Relaxed surfaces of Rb4La4TcTa7O28 (Cm)

Miller indices refer to the conventional cell with roughly a = 11.0 Å, b = 10.9 Å, c = 11.1 Å, beta = 89.5°. A slab's termination, or an adsorbate's site, needn't be the most stable one. Unless it was free, the lattice is the bulk crystal's, which may come from another functional.

A (001) slab (4 La, 28 O, 4 Rb, 7 Ta and 1 Tc atoms), relaxed in r2SCAN with the first 25 atoms held:
44
Lattice="7.7806 0 0 -0.0323 7.7806 0 0 0 26.9394" pbc="T T F"
Tc -0.029 7.778 11.359
O 5.821 0.037 11.468
O 7.735 1.96 11.468
O 1.922 3.896 11.477
O 3.86 5.843 11.477
O 3.875 1.974 11.798
O 5.79 3.897 11.798
O 1.984 0.025 11.857
O 7.731 5.797 11.857
O 7.623 0.157 13.393
La 5.861 1.912 13.446
La 1.951 5.805 13.443
La 1.899 2.009 13.453
O 0.161 3.67 13.497
O 3.665 4.099 13.495
La 5.747 5.874 13.453
O 4.079 7.605 13.497
O 3.888 1.951 15.163
O 5.814 3.885 15.163
O -0.023 5.839 15.189
O 1.91 7.78 15.189
O 5.865 0.002 15.487
O 7.771 1.916 15.487
O 1.923 3.883 15.522
O 3.873 5.842 15.522
Rb 1.858 2.105 8.695
Rb 5.651 5.913 8.695
O 3.983 3.782 9.444
O 3.72 0.141 9.462
O 7.623 4.06 9.462
O 0.194 7.556 9.707
Ta 3.875 0.038 11.237
Ta 3.867 3.897 11.221
Ta 7.727 3.906 11.237
Ta 3.893 0.017 15.744
Ta 7.748 3.888 15.744
Ta 3.887 3.878 15.751
Ta -0.002 7.751 15.797
O 3.786 0.144 17.513
O 4.021 3.744 17.518
O 7.62 3.994 17.513
O 0.115 7.634 17.556
Rb 5.914 1.859 18.405
Rb 2.046 5.711 18.369
